Relaxed structures from a DFT study of an adlayer of CN on Al-terminated Al3Ta(110)

They can include metastable forms and reference structures, such as a clean host or a free molecule. Learned potentials proposed many of the starting structures, and made any amorphous part.

A slab (Al66C12N12Ta18), relaxed in rev-vdW-DF2 with the first 48 atoms held:
108
Lattice="10.8783 0 0 -2.7196 12.8247 0 0 0 25" pbc="T T F"
Al 1.36 2.138 6
Al 4.079 2.138 6
Al 6.799 2.138 6
Al 9.518 2.138 6
Al -1.36 6.412 6
Al 1.36 6.412 6
Al 4.079 6.412 6
Al 6.799 6.412 6
Al -1.36 10.687 6
Al 1.36 10.687 6
Al 4.079 10.687 6
Al 6.799 10.687 6
Al 0 0 7.36
Ta 2.72 0 7.36
Al 5.439 0 7.36
Ta 8.159 0 7.36
Ta 0 4.275 7.36
Al 2.72 4.275 7.36
Ta 5.439 4.275 7.36
Al 8.159 4.275 7.36
Al 0 8.55 7.36
Ta 2.72 8.55 7.36
Al 5.439 8.55 7.36
Ta 8.159 8.55 7.36
Al 1.36 2.138 8.72
Al 4.079 2.138 8.72
Al 6.799 2.138 8.72
Al 9.518 2.138 8.72
Al -1.36 6.412 8.72
Al 1.36 6.412 8.72
Al 4.079 6.412 8.72
Al 6.799 6.412 8.72
Al -1.36 10.687 8.72
Al 1.36 10.687 8.72
Al 4.079 10.687 8.72
Al 6.799 10.687 8.72
Ta 0 0 10.079
Al 2.72 0 10.079
Ta 5.439 0 10.079
Al 8.159 0 10.079
Al 0 4.275 10.079
Ta 2.72 4.275 10.079
Al 5.439 4.275 10.079
Ta 8.159 4.275 10.079
Ta 0 8.55 10.079
Al 2.72 8.55 10.079
Ta 5.439 8.55 10.079
Al 8.159 8.55 10.079
Al 4.031 6.377 11.299
Al 6.774 10.68 11.342
Al 4.164 2.138 11.428
Al 9.504 2.116 11.406
Al 1.344 6.309 11.403
Al 9.454 6.407 11.433
Al 6.845 6.496 11.424
Al 4.058 10.645 11.395
Al -1.311 10.719 11.433
Al 1.36 2.138 11.482
Al 1.368 10.628 11.492
Al 6.812 2.131 11.722
Ta -0.135 4.273 12.727
Ta 2.782 0.01 12.825
Ta 5.416 4.611 12.784
Al 0.078 8.175 12.767
Ta 2.813 8.308 12.791
Ta 8.135 8.828 12.845
Ta 5.566 12.597 12.779
Al 8.081 4.283 12.873
Al -2.669 12.685 12.921
Al 5.479 8.199 13.01
Al 2.847 12.701 12.955
C 4.179 6.536 13.348
C 6.939 10.815 13.44
Al 3.154 3.27 13.548
Al 9.619 2.122 14.033
Al 3.915 10.486 14.073
Al 1.453 5.912 14.234
C 1.39 3.829 14.319
Al -1.3 10.855 14.34
N 5.759 11.082 14.282
N 3.169 6.652 14.377
C -1.076 8.8 14.392
C 7.018 5.49 14.499
N 0.544 11.224 14.517
C 1.556 12.141 14.45
Al 1.367 1.512 14.619
Al 9.195 5.903 14.552
Al 6.056 2.715 14.694
N 0.277 3.107 14.693
N 8.831 7.774 14.71
Al 1.038 9.399 14.757
N 6.038 4.633 14.954
Al 4.162 1.106 15.234
Al 4.272 5.366 15.25
Al 7.016 7.528 15.193
C 8.358 2.316 15.554
Al 6.426 10.006 15.653
C 0.303 6.085 15.913
C 3.134 10.033 15.996
C -2.345 11.275 16
N 7.373 2.378 16.203
N -0.761 5.83 16.365
N 2.11 9.57 16.386
C 2.593 1.174 16.523
N 1.424 1.236 16.7
C 5.808 6.853 16.735
N 7.615 11.151 16.736
N 4.785 6.277 16.894

A slab (Al66C12N12Ta18), relaxed in rev-vdW-DF2 with the first 48 atoms held:
108
Lattice="10.8783 0 0 -2.7196 12.8247 0 0 0 25" pbc="T T F"
Al 1.36 2.138 6
Al 4.079 2.138 6
Al 6.799 2.138 6
Al 9.518 2.138 6
Al -1.36 6.412 6
Al 1.36 6.412 6
Al 4.079 6.412 6
Al 6.799 6.412 6
Al -1.36 10.687 6
Al 1.36 10.687 6
Al 4.079 10.687 6
Al 6.799 10.687 6
Al 0 0 7.36
Ta 2.72 0 7.36
Al 5.439 0 7.36
Ta 8.159 0 7.36
Ta 0 4.275 7.36
Al 2.72 4.275 7.36
Ta 5.439 4.275 7.36
Al 8.159 4.275 7.36
Al 0 8.55 7.36
Ta 2.72 8.55 7.36
Al 5.439 8.55 7.36
Ta 8.159 8.55 7.36
Al 1.36 2.138 8.72
Al 4.079 2.138 8.72
Al 6.799 2.138 8.72
Al 9.518 2.138 8.72
Al -1.36 6.412 8.72
Al 1.36 6.412 8.72
Al 4.079 6.412 8.72
Al 6.799 6.412 8.72
Al -1.36 10.687 8.72
Al 1.36 10.687 8.72
Al 4.079 10.687 8.72
Al 6.799 10.687 8.72
Ta 0 0 10.079
Al 2.72 0 10.079
Ta 5.439 0 10.079
Al 8.159 0 10.079
Al 0 4.275 10.079
Ta 2.72 4.275 10.079
Al 5.439 4.275 10.079
Ta 8.159 4.275 10.079
Ta 0 8.55 10.079
Al 2.72 8.55 10.079
Ta 5.439 8.55 10.079
Al 8.159 8.55 10.079
Al 4.03 6.384 11.304
Al 4.17 2.11 11.446
Al 9.49 2.125 11.41
Al 1.349 6.318 11.422
Al 9.462 6.404 11.438
Al 6.848 6.492 11.427
Al 4.061 10.647 11.391
Al -1.316 10.718 11.427
Al 6.777 10.679 11.354
Al 1.332 2.125 11.457
Al 1.368 10.63 11.481
Al 6.809 2.125 11.708
Ta -0.103 4.262 12.736
Ta 5.405 4.612 12.784
Al 0.087 8.192 12.769
Ta 2.816 8.34 12.784
Ta 8.143 8.81 12.838
Ta 5.559 12.607 12.78
Ta 0.04 12.804 12.782
Al 8.089 4.283 12.865
Al -2.676 12.706 12.935
Al 5.486 8.182 13.015
Al 2.819 12.656 12.951
Al 2.948 3.542 13.245
C 4.16 6.563 13.351
C 6.987 10.838 13.453
Al 9.622 2.102 14.047
Al 4.011 10.43 14.062
Al 1.418 5.918 14.307
Al -1.346 10.87 14.328
N 5.807 11.104 14.294
N 3.127 6.684 14.381
C -1.076 8.82 14.386
Al 1.477 1.656 14.53
C 1.37 3.866 14.469
C 7.009 5.506 14.49
Al 9.186 5.914 14.541
N 0.492 11.27 14.519
C 1.419 12.271 14.468
Al 6.155 2.742 14.645
N 0.228 3.123 14.698
N 8.839 7.785 14.707
Al 1.046 9.469 14.737
N 6.038 4.65 14.967
Al 4.295 5.448 15.21
Al 7.023 7.558 15.198
Al 4.507 1.011 15.486
C 8.369 2.368 15.563
Al 6.486 10.051 15.68
C 0.239 6.1 15.957
C 3.146 10.106 15.976
C -2.333 11.358 16.008
N 7.426 2.473 16.27
N 1.974 1.384 16.406
N -0.829 5.826 16.387
N 2.114 9.668 16.371
C 5.794 6.883 16.725
N 7.635 11.26 16.758
C 3.017 1.185 16.926
N 4.773 6.305 16.889

A slab (Al66C13N13Ta18), relaxed in rev-vdW-DF2 with the first 48 atoms held:
110
Lattice="10.8783 0 0 -2.7196 12.8247 0 0 0 25" pbc="T T F"
Al 1.36 2.138 6
Al 4.079 2.138 6
Al 6.799 2.138 6
Al 9.518 2.138 6
Al -1.36 6.412 6
Al 1.36 6.412 6
Al 4.079 6.412 6
Al 6.799 6.412 6
Al -1.36 10.687 6
Al 1.36 10.687 6
Al 4.079 10.687 6
Al 6.799 10.687 6
Al 0 0 7.36
Ta 2.72 0 7.36
Al 5.439 0 7.36
Ta 8.159 0 7.36
Ta 0 4.275 7.36
Al 2.72 4.275 7.36
Ta 5.439 4.275 7.36
Al 8.159 4.275 7.36
Al 0 8.55 7.36
Ta 2.72 8.55 7.36
Al 5.439 8.55 7.36
Ta 8.159 8.55 7.36
Al 1.36 2.138 8.72
Al 4.079 2.138 8.72
Al 6.799 2.138 8.72
Al 9.518 2.138 8.72
Al -1.36 6.412 8.72
Al 1.36 6.412 8.72
Al 4.079 6.412 8.72
Al 6.799 6.412 8.72
Al -1.36 10.687 8.72
Al 1.36 10.687 8.72
Al 4.079 10.687 8.72
Al 6.799 10.687 8.72
Ta 0 0 10.079
Al 2.72 0 10.079
Ta 5.439 0 10.079
Al 8.159 0 10.079
Al 0 4.275 10.079
Ta 2.72 4.275 10.079
Al 5.439 4.275 10.079
Ta 8.159 4.275 10.079
Ta 0 8.55 10.079
Al 2.72 8.55 10.079
Ta 5.439 8.55 10.079
Al 8.159 8.55 10.079
Al 1.384 10.686 11.277
Al 6.798 2.154 11.367
Al 9.535 2.162 11.4
Al 4.107 6.42 11.429
Al 9.494 6.399 11.436
Al 4.118 10.768 11.45
Al 4.053 2.125 11.519
Al 1.376 6.41 11.52
Al 6.772 6.384 11.542
Al -1.397 10.639 11.485
Al 6.797 10.652 11.486
Al 1.341 2.124 11.58
Ta 8.227 0.026 12.702
Ta 0 12.718 12.73
Al 5.469 0.174 12.825
Ta 5.414 4.179 12.791
Ta -0.02 4.313 12.846
Ta 8.115 8.452 12.808
Al 0.227 8.579 12.766
Ta 2.849 8.711 12.774
Al 8.157 4.251 12.927
Al 5.487 8.576 12.919
Al 2.7 4.311 12.955
Al 8.16 12.737 13.022
Al 1.607 10.87 13.809
Al 6.953 2.022 14.069
Al 9.514 2.127 14.071
Al 3.779 6.561 14.1
C 2.567 1.162 14.233
Al -1.344 6.394 14.205
N -0.986 8.287 14.15
C 6.503 11.484 14.225
C 1.967 7.998 14.483
N 5.247 11.62 14.459
N 6.203 5.218 14.616
C -1.596 9.45 14.555
Al 1.159 5.694 14.827
Al 6.914 6.965 14.81
Al 4.294 2.829 14.92
Al 3.942 10.277 14.878
Al 7.445 9.915 15.049
Al -0.757 11.278 14.95
N 2.544 2.107 15.092
C 5.466 4.369 15.143
Al 0.966 3.128 15.226
N 1.43 7.441 15.439
C 5.955 1.593 15.767
N 2.284 10.858 15.897
C 10.074 2.078 16.014
C 8.708 6.367 16.047
C 5.275 7.096 16.02
C 1.099 10.967 16.031
N 4.14 6.771 16.052
N 1.66 4.603 16.392
C 5.177 9.811 16.43
C -1.969 11.835 16.398
N 5.033 1.693 16.503
N 6.333 9.682 16.609
N 0 2.291 16.857
N 8.058 6.325 17.027
N 8.096 12.03 17.213
C 2.061 4.761 17.51

A slab (Al66C13N13Ta18), relaxed in rev-vdW-DF2 with the first 48 atoms held:
110
Lattice="10.8783 0 0 -2.7196 12.8247 0 0 0 25" pbc="T T F"
Al 1.36 2.138 6
Al 4.079 2.138 6
Al 6.799 2.138 6
Al 9.518 2.138 6
Al -1.36 6.412 6
Al 1.36 6.412 6
Al 4.079 6.412 6
Al 6.799 6.412 6
Al -1.36 10.687 6
Al 1.36 10.687 6
Al 4.079 10.687 6
Al 6.799 10.687 6
Al 0 0 7.36
Ta 2.72 0 7.36
Al 5.439 0 7.36
Ta 8.159 0 7.36
Ta 0 4.275 7.36
Al 2.72 4.275 7.36
Ta 5.439 4.275 7.36
Al 8.159 4.275 7.36
Al 0 8.55 7.36
Ta 2.72 8.55 7.36
Al 5.439 8.55 7.36
Ta 8.159 8.55 7.36
Al 1.36 2.138 8.72
Al 4.079 2.138 8.72
Al 6.799 2.138 8.72
Al 9.518 2.138 8.72
Al -1.36 6.412 8.72
Al 1.36 6.412 8.72
Al 4.079 6.412 8.72
Al 6.799 6.412 8.72
Al -1.36 10.687 8.72
Al 1.36 10.687 8.72
Al 4.079 10.687 8.72
Al 6.799 10.687 8.72
Ta 0 0 10.079
Al 2.72 0 10.079
Ta 5.439 0 10.079
Al 8.159 0 10.079
Al 0 4.275 10.079
Ta 2.72 4.275 10.079
Al 5.439 4.275 10.079
Ta 8.159 4.275 10.079
Ta 0 8.55 10.079
Al 2.72 8.55 10.079
Ta 5.439 8.55 10.079
Al 8.159 8.55 10.079
Al 1.377 10.691 11.265
Al 9.535 2.116 11.406
Al 4.077 6.442 11.375
Al 6.763 6.404 11.435
Al 1.346 2.103 11.46
Al 4.059 2.189 11.527
Al 6.812 2.196 11.472
Al 1.362 6.379 11.537
Al 9.498 6.377 11.467
Al -1.391 10.629 11.477
Al 6.791 10.638 11.509
Al 4.108 10.759 11.486
Ta 5.377 4.348 12.728
Ta 8.193 0.008 12.8
Al 5.442 0.232 12.848
Ta 0.017 4.205 12.82
Ta 8.148 8.444 12.799
Al 0.213 8.572 12.808
Ta 2.829 8.633 12.777
Ta -0.001 12.759 12.751
Al 8.222 4.211 12.911
Al 2.719 4.296 12.904
Al 5.5 8.572 12.926
Al 8.14 12.631 13.01
Al 1.588 10.815 13.777
Al 3.898 6.436 14.037
Al 9.526 2.084 14.089
N -0.986 8.248 14.189
C 3.207 1.163 14.251
Al 1.35 2.228 14.289
N 6.907 4.574 14.253
Al -1.289 6.379 14.297
Al 6.851 6.481 14.293
C 2.027 7.665 14.416
C 6.423 11.316 14.381
N 5.174 11.474 14.532
Al 6.955 1.695 14.62
C -1.702 9.363 14.624
C 6.123 3.544 14.793
Al 3.847 10.118 14.876
Al -0.771 11.206 14.854
N 3.209 2.115 15.072
Al 1.011 5.193 15.076
N 1.547 6.974 15.307
Al 7.458 9.854 15.392
C 5.47 6.493 15.748
N 0.266 1.756 15.823
Al 4.542 3.194 15.904
N 2.245 10.799 15.881
C 1.058 10.912 15.997
C 8.824 6.22 16.126
N 4.339 6.404 16.075
C 6.066 1.192 16.438
C 10.135 1.707 16.45
C 4.963 9.392 16.388
C -1.917 11.624 16.448
N 6.094 9.133 16.549
N 1.864 4.512 16.676
C 2.965 4.135 16.795
N 7.983 11.171 16.911
N 5.255 1.778 17.062
N 8.35 6.082 17.187

A slab (Al66C13N13Ta18), relaxed in rev-vdW-DF2 with the first 48 atoms held:
110
Lattice="10.8783 0 0 -2.7196 12.8247 0 0 0 25" pbc="T T F"
Al 1.36 2.138 6
Al 4.079 2.138 6
Al 6.799 2.138 6
Al 9.518 2.138 6
Al -1.36 6.412 6
Al 1.36 6.412 6
Al 4.079 6.412 6
Al 6.799 6.412 6
Al -1.36 10.687 6
Al 1.36 10.687 6
Al 4.079 10.687 6
Al 6.799 10.687 6
Al 0 0 7.36
Ta 2.72 0 7.36
Al 5.439 0 7.36
Ta 8.159 0 7.36
Ta 0 4.275 7.36
Al 2.72 4.275 7.36
Ta 5.439 4.275 7.36
Al 8.159 4.275 7.36
Al 0 8.55 7.36
Ta 2.72 8.55 7.36
Al 5.439 8.55 7.36
Ta 8.159 8.55 7.36
Al 1.36 2.138 8.72
Al 4.079 2.138 8.72
Al 6.799 2.138 8.72
Al 9.518 2.138 8.72
Al -1.36 6.412 8.72
Al 1.36 6.412 8.72
Al 4.079 6.412 8.72
Al 6.799 6.412 8.72
Al -1.36 10.687 8.72
Al 1.36 10.687 8.72
Al 4.079 10.687 8.72
Al 6.799 10.687 8.72
Ta 0 0 10.079
Al 2.72 0 10.079
Ta 5.439 0 10.079
Al 8.159 0 10.079
Al 0 4.275 10.079
Ta 2.72 4.275 10.079
Al 5.439 4.275 10.079
Ta 8.159 4.275 10.079
Ta 0 8.55 10.079
Al 2.72 8.55 10.079
Ta 5.439 8.55 10.079
Al 8.159 8.55 10.079
Al 1.369 10.703 11.284
Al 1.387 2.122 11.45
Al 6.83 2.151 11.396
Al 4.08 6.412 11.392
Al 4.131 10.724 11.444
Al 4.091 2.147 11.453
Al 9.52 2.156 11.461
Al 1.337 6.391 11.548
Al 6.768 6.421 11.546
Al 9.503 6.416 11.486
Al -1.396 10.699 11.521
Al 6.805 10.683 11.528
Ta 0.113 12.809 12.696
Al 5.521 0.038 12.791
Ta 8.215 0.018 12.758
Ta 0.012 4.174 12.819
Al 0.067 8.618 12.81
Ta 2.736 8.648 12.809
Ta 8.117 8.558 12.752
Ta 5.382 4.223 12.86
Al 2.687 4.261 12.942
Al 8.043 4.506 12.95
Al 0.011 0.223 13
Al 5.454 8.57 12.989
Al 1.455 10.818 13.817
Al 3.708 6.463 14.036
Al 6.851 2.018 14.066
Al 4.122 2.016 14.2
N -1.18 8.411 14.233
Al 9.348 2.307 14.392
C 9.366 4.417 14.385
C 1.775 7.835 14.378
C 6.248 11.494 14.379
C 1.457 0.253 14.486
N 4.988 11.663 14.526
N 2.602 1.105 14.609
Al 6.532 6.176 14.603
C -1.915 9.609 14.564
Al 1.13 2.291 14.659
N -0.514 5.224 14.841
Al -0.882 11.217 14.95
Al 7.105 9.803 14.983
Al 3.732 10.233 14.961
Al 1.396 5.317 15.065
C 4.847 3.601 15.213
N 5.687 4.471 15.278
Al -0.702 7.028 15.307
N 1.152 7.227 15.316
C 5.954 1.285 15.703
C 4.976 6.776 15.827
N 2.062 10.717 15.996
C 0.88 10.929 15.994
N 7.738 6.461 16.085
N 3.824 6.688 16.099
C 9.96 1.638 16.153
C 1.59 3.319 16.362
C 4.985 9.634 16.439
N 5.498 0.731 16.632
C 8.706 6.849 16.624
N 6.132 9.478 16.653
N 1.73 4.421 16.768
N 10.235 1.108 17.16

A slab (Al66C13N13Ta18), relaxed in rev-vdW-DF2 with the first 48 atoms held:
110
Lattice="10.8783 0 0 -2.7196 12.8247 0 0 0 25" pbc="T T F"
Al 1.36 2.138 6
Al 4.079 2.138 6
Al 6.799 2.138 6
Al 9.518 2.138 6
Al -1.36 6.412 6
Al 1.36 6.412 6
Al 4.079 6.412 6
Al 6.799 6.412 6
Al -1.36 10.687 6
Al 1.36 10.687 6
Al 4.079 10.687 6
Al 6.799 10.687 6
Al 0 0 7.36
Ta 2.72 0 7.36
Al 5.439 0 7.36
Ta 8.159 0 7.36
Ta 0 4.275 7.36
Al 2.72 4.275 7.36
Ta 5.439 4.275 7.36
Al 8.159 4.275 7.36
Al 0 8.55 7.36
Ta 2.72 8.55 7.36
Al 5.439 8.55 7.36
Ta 8.159 8.55 7.36
Al 1.36 2.138 8.72
Al 4.079 2.138 8.72
Al 6.799 2.138 8.72
Al 9.518 2.138 8.72
Al -1.36 6.412 8.72
Al 1.36 6.412 8.72
Al 4.079 6.412 8.72
Al 6.799 6.412 8.72
Al -1.36 10.687 8.72
Al 1.36 10.687 8.72
Al 4.079 10.687 8.72
Al 6.799 10.687 8.72
Ta 0 0 10.079
Al 2.72 0 10.079
Ta 5.439 0 10.079
Al 8.159 0 10.079
Al 0 4.275 10.079
Ta 2.72 4.275 10.079
Al 5.439 4.275 10.079
Ta 8.159 4.275 10.079
Ta 0 8.55 10.079
Al 2.72 8.55 10.079
Ta 5.439 8.55 10.079
Al 8.159 8.55 10.079
Al 1.384 10.67 11.264
Al 6.799 2.162 11.396
Al 9.531 2.16 11.421
Al 4.077 6.419 11.431
Al 6.786 6.388 11.422
Al 9.512 6.409 11.413
Al 4.057 2.153 11.546
Al 1.377 6.386 11.542
Al -1.396 10.64 11.476
Al 6.802 10.67 11.497
Al 4.115 10.763 11.455
Al 1.346 2.136 11.584
Ta 8.128 8.501 12.736
Ta 2.829 8.677 12.742
Ta 0.025 12.701 12.712
Al 5.48 0.144 12.825
Al 0.21 8.536 12.783
Ta 5.51 12.821 12.751
Ta 5.401 4.25 12.929
Ta -0.035 4.32 12.885
Al 5.482 8.643 12.927
Al 2.672 4.345 12.979
Al 8.145 4.251 12.97
Al -2.703 12.751 12.986
Al 1.582 10.828 13.786
Al 6.94 2.034 14.097
Al 9.511 2.105 14.099
Al 9.364 6.436 14.108
Al 3.909 6.605 14.137
Al 6.77 6.561 14.073
N -1.036 8.313 14.145
C 2.604 1.102 14.239
C 6.352 11.329 14.327
C 1.955 7.853 14.4
N 5.109 11.527 14.514
C -1.698 9.445 14.584
Al 3.832 10.129 14.894
Al -0.792 11.261 14.892
Al 4.314 2.711 14.971
N 2.575 2.02 15.122
Al 1.008 3.051 15.072
N 6.068 5.206 15.14
N 1.45 7.278 15.346
Al 7.388 9.839 15.272
Al 0.621 5.647 15.396
C 5.38 4.273 15.472
C 5.967 1.469 15.762
N 2.208 10.734 15.907
C 1.027 10.883 16.009
C 3.977 6.622 16.109
C -0.375 2.08 16.187
N 9.401 1.678 16.327
C -1.115 6.115 16.346
N 8.629 6.443 16.308
C 4.994 9.329 16.329
N -1.764 12.023 16.4
N 5.046 1.402 16.501
N 6.126 9.061 16.485
N 1.5 4.455 16.596
C 8.23 11.263 16.581
N 4.002 6.706 17.273
C 2.224 3.962 17.407
